Relaxed structures: P4/mmm TiAl(001) on P-3m1 PdTe2(0001)

9 cells of TiAl(001) on 5 of PdTe2(0001), with [110] along [11-20]; the film is strained by +2.2% and −1.7% in the plane and −0.2% along its normal. The learned potential PET-MAD placed the film on the substrate, for up to three pairs of terminations. DFT then relaxed up to 6 Å on each side of the interface, with the rest of the substrate held and the rest of the film rigid, and the same atoms of each slab alone.

The interface (27 Al, 15 Pd, 30 Te and 27 Ti atoms), relaxed in r2SCAN+rVV10:
99
Lattice="4.0557 0 0 -2.0278 17.5616 0 0 0 40.32" pbc="T T F"
Te 2.026 1.171 7.417
Te -0.002 4.683 7.417
Te 2.026 8.195 7.417
Te -0.002 11.708 7.417
Te 2.026 15.22 7.417
Pd 4.054 -0.001 8.786
Pd 2.026 3.511 8.786
Pd -0.002 7.024 8.786
Pd 2.026 10.536 8.786
Pd -0.002 14.048 8.786
Te -0.003 2.341 10.129
Te 2.025 5.853 10.129
Te -0.003 9.366 10.129
Te 2.025 12.878 10.129
Te -0.003 16.39 10.129
Te 2.028 1.171 12.591
Te 0 4.683 12.591
Te 2.028 8.195 12.591
Te 0 11.708 12.591
Te 2.028 15.22 12.591
Pd 0 0 13.958
Pd 2.028 3.512 13.958
Pd 0 7.025 13.958
Pd 2.028 10.537 13.958
Pd 0 14.049 13.958
Te 0 2.342 15.326
Te 2.028 5.854 15.326
Te 0 9.366 15.326
Te 2.028 12.879 15.326
Te 0 16.391 15.326
Te 2.001 8.209 17.591
Te 2.29 1.138 17.749
Te -0.222 4.655 17.654
Te 0.345 11.67 17.746
Te 1.817 15.155 17.78
Pd 1.894 3.5 18.943
Pd -0.073 7.017 18.864
Pd 2.329 10.45 18.971
Pd -0.142 13.958 19.023
Pd -1.827 17.516 18.982
Te 1.36 5.66 20.75
Te -0.762 8.635 20.962
Te -0.757 15.999 21.036
Te 0.933 2.168 21.066
Te -1.029 12.233 21.057
Ti 3.219 6.264 22.774
Ti 1.205 8.233 22.892
Ti 3.082 2.316 23.049
Ti 1.093 4.247 23.006
Ti 1.175 16.026 23.047
Ti 1.139 0.363 23.108
Ti -0.873 10.274 23.08
Ti 1.097 12.199 23.056
Ti -0.911 14.122 23.1
Al 3.147 4.358 24.921
Al 1.151 6.282 24.889
Al -0.867 8.185 24.904
Al 1.146 10.155 24.948
Al 3.157 0.407 25.013
Al 1.103 2.37 24.999
Al -0.906 12.151 25.02
Al 1.128 14.096 25.022
Al -0.885 16.028 25.042
Ti 1.127 4.352 26.949
Ti -0.886 10.148 26.946
Ti 1.13 0.429 26.989
Ti 3.153 2.396 26.973
Ti 3.164 6.278 26.985
Ti 1.141 8.201 26.959
Ti 1.133 12.111 26.985
Ti -0.897 14.078 27.001
Ti 1.133 16.034 27.019
Al 3.161 0.42 28.998
Al 1.133 2.372 28.998
Al 3.161 4.323 28.998
Al 1.133 6.274 28.998
Al -0.895 8.225 28.998
Al 1.133 10.177 28.998
Al -0.895 12.128 28.998
Al 1.133 14.079 28.998
Al -0.895 16.03 28.998
Ti 1.135 0.42 31.032
Ti 3.162 2.371 31.032
Ti 1.135 4.322 31.032
Ti 3.163 6.273 31.032
Ti 1.135 8.225 31.032
Ti -0.893 10.176 31.032
Ti 1.135 12.127 31.032
Ti -0.893 14.079 31.032
Ti 1.135 16.03 31.032
Al 3.162 0.42 32.942
Al 1.135 2.371 32.942
Al 3.162 4.323 32.942
Al 1.135 6.274 32.942
Al -0.893 8.225 32.942
Al 1.135 10.177 32.942
Al -0.893 12.128 32.942
Al 1.135 14.079 32.942
Al -0.893 16.03 32.942

The strained slab of P4/mmm TiAl(001) alone (27 Al and 27 Ti atoms), relaxed in r2SCAN+rVV10:
54
Lattice="4.0557 0 0 -2.0278 17.5616 0 0 0 23.04" pbc="T T F"
Ti 1.139 0.406 6.532
Ti 3.164 2.358 6.532
Ti 1.137 4.31 6.532
Ti 3.166 6.26 6.532
Ti 1.138 8.211 6.532
Ti -0.891 10.163 6.532
Ti 1.14 12.114 6.531
Ti -0.887 14.065 6.532
Ti 1.14 16.017 6.532
Al 3.166 0.406 8.463
Al 1.137 2.358 8.463
Al 3.165 4.309 8.463
Al 1.138 6.26 8.463
Al -0.89 8.211 8.463
Al 1.138 10.163 8.463
Al -0.889 12.114 8.463
Al 1.14 14.065 8.463
Al -0.888 16.016 8.463
Ti 1.138 0.406 10.507
Ti 3.166 2.358 10.506
Ti 1.138 4.309 10.507
Ti 3.166 6.26 10.507
Ti 1.138 8.212 10.507
Ti -0.89 10.163 10.507
Ti 1.139 12.114 10.507
Ti -0.889 14.065 10.507
Ti 1.139 16.017 10.506
Al 3.166 0.407 12.516
Al 1.138 2.358 12.516
Al 3.166 4.309 12.516
Al 1.138 6.261 12.516
Al -0.89 8.212 12.516
Al 1.138 10.163 12.516
Al -0.89 12.114 12.516
Al 1.138 14.066 12.516
Al -0.89 16.017 12.516
Ti 1.14 0.406 14.549
Ti 3.168 2.357 14.549
Ti 1.14 4.309 14.549
Ti 3.168 6.26 14.549
Ti 1.14 8.211 14.549
Ti -0.888 10.162 14.549
Ti 1.14 12.114 14.549
Ti -0.888 14.065 14.549
Ti 1.14 16.016 14.549
Al 3.168 0.407 16.459
Al 1.14 2.358 16.459
Al 3.168 4.309 16.459
Al 1.14 6.26 16.459
Al -0.888 8.212 16.459
Al 1.14 10.163 16.459
Al -0.888 12.114 16.459
Al 1.14 14.066 16.459
Al -0.888 16.017 16.459

The interface (27 Al, 15 Pd, 30 Te and 27 Ti atoms), relaxed in r2SCAN+rVV10:
99
Lattice="4.0557 0 0 -2.0278 17.5616 0 0 0 40.32" pbc="T T F"
Te 2.026 1.171 7.46
Te -0.002 4.683 7.46
Te 2.026 8.195 7.46
Te -0.002 11.708 7.46
Te 2.026 15.22 7.46
Pd 4.054 -0.001 8.829
Pd 2.026 3.511 8.829
Pd -0.002 7.024 8.829
Pd 2.026 10.536 8.829
Pd -0.002 14.048 8.829
Te -0.003 2.341 10.171
Te 2.025 5.853 10.171
Te -0.003 9.366 10.171
Te 2.025 12.878 10.171
Te -0.003 16.39 10.171
Te 2.028 1.171 12.634
Te 0 4.683 12.634
Te 2.028 8.195 12.634
Te 0 11.708 12.634
Te 2.028 15.22 12.634
Pd 0 0 14.001
Pd 2.028 3.512 14.001
Pd 0 7.025 14.001
Pd 2.028 10.537 14.001
Pd 0 14.049 14.001
Te 0 2.342 15.368
Te 2.028 5.854 15.368
Te 0 9.366 15.368
Te 2.028 12.879 15.368
Te 0 16.391 15.368
Te 2.158 1.17 17.625
Te -0.022 4.709 17.672
Te 2.017 8.203 17.719
Te 0.04 11.723 17.718
Te 1.971 15.233 17.712
Pd 0.09 0.015 19.015
Pd 2.02 3.507 19.015
Pd 0.04 7.006 19.095
Pd 2.015 10.548 19.098
Pd -0.027 14.073 19.097
Te 0.079 2.314 20.419
Te 2.124 5.739 20.61
Te -0.134 9.284 20.606
Te 2.097 12.87 20.596
Te -0.065 16.448 20.597
Al 2.903 0.259 22.939
Al 2.944 4.233 22.933
Al 0.886 2.24 22.958
Al 0.927 6.173 23.005
Al 2.947 8.12 22.969
Al 0.909 10.055 23.016
Al -1.095 11.99 23.014
Al 0.952 13.921 22.993
Al -1.124 15.869 22.995
Ti 2.906 2.245 24.848
Ti 0.891 0.287 24.875
Ti 0.91 4.2 24.875
Ti 2.966 6.157 24.918
Ti 0.927 8.101 24.918
Ti -1.124 10.049 24.931
Ti 0.914 11.994 24.932
Ti -1.091 13.946 24.926
Ti 0.927 15.89 24.913
Al 2.937 0.298 26.94
Al 0.907 2.243 26.936
Al 2.94 4.183 26.941
Al 0.921 6.138 26.953
Al 2.949 8.093 26.962
Al 0.916 10.044 26.965
Al -1.11 11.997 26.966
Al 0.922 13.951 26.961
Al -1.111 15.909 26.953
Ti 0.916 0.29 28.958
Ti 2.944 2.241 28.958
Ti 0.916 4.192 28.958
Ti 2.944 6.144 28.958
Ti 0.916 8.095 28.958
Ti -1.112 10.046 28.958
Ti 0.916 11.998 28.958
Ti -1.112 13.949 28.958
Ti 0.916 15.9 28.958
Al 2.943 0.292 30.972
Al 0.915 2.244 30.972
Al 2.943 4.195 30.972
Al 0.915 6.146 30.972
Al 2.943 8.098 30.972
Al 0.915 10.049 30.972
Al -1.113 12 30.972
Al 0.915 13.951 30.972
Al -1.113 15.903 30.972
Ti 0.912 0.288 32.89
Ti 2.94 2.24 32.89
Ti 0.913 4.191 32.89
Ti 2.94 6.142 32.89
Ti 0.913 8.093 32.89
Ti -1.115 10.045 32.89
Ti 0.913 11.996 32.89
Ti -1.115 13.947 32.89
Ti 0.913 15.899 32.89

The strained slab of P4/mmm TiAl(001) alone (27 Al and 27 Ti atoms), relaxed in r2SCAN+rVV10:
54
Lattice="4.0557 0 0 -2.0278 17.5616 0 0 0 23.04" pbc="T T F"
Al 2.965 0.272 6.568
Al 0.937 2.224 6.568
Al 2.965 4.176 6.568
Al 0.937 6.127 6.568
Al 2.965 8.078 6.567
Al 0.937 10.029 6.567
Al -1.09 11.979 6.567
Al 0.937 13.93 6.568
Al -1.09 15.882 6.568
Ti 0.938 0.272 8.456
Ti 2.965 2.224 8.457
Ti 0.937 4.176 8.457
Ti 2.965 6.127 8.457
Ti 0.937 8.079 8.458
Ti -1.09 10.029 8.458
Ti 0.937 11.979 8.458
Ti -1.09 13.93 8.457
Ti 0.937 15.882 8.457
Al 2.965 0.272 10.517
Al 0.938 2.224 10.517
Al 2.965 4.175 10.517
Al 0.938 6.126 10.517
Al 2.965 8.078 10.517
Al 0.938 10.029 10.518
Al -1.09 11.98 10.518
Al 0.938 13.931 10.517
Al -1.09 15.883 10.517
Ti 0.938 0.272 12.53
Ti 2.966 2.224 12.53
Ti 0.938 4.175 12.53
Ti 2.966 6.126 12.53
Ti 0.938 8.077 12.53
Ti -1.09 10.029 12.53
Ti 0.938 11.98 12.53
Ti -1.09 13.931 12.53
Ti 0.938 15.883 12.53
Al 2.965 0.275 14.544
Al 0.937 2.226 14.544
Al 2.965 4.177 14.544
Al 0.937 6.129 14.544
Al 2.965 8.08 14.544
Al 0.937 10.031 14.544
Al -1.091 11.982 14.544
Al 0.937 13.934 14.544
Al -1.091 15.885 14.544
Ti 0.934 0.271 16.462
Ti 2.962 2.222 16.462
Ti 0.934 4.173 16.462
Ti 2.962 6.125 16.462
Ti 0.934 8.076 16.462
Ti -1.093 10.027 16.462
Ti 0.934 11.978 16.462
Ti -1.093 13.93 16.462
Ti 0.934 15.881 16.462
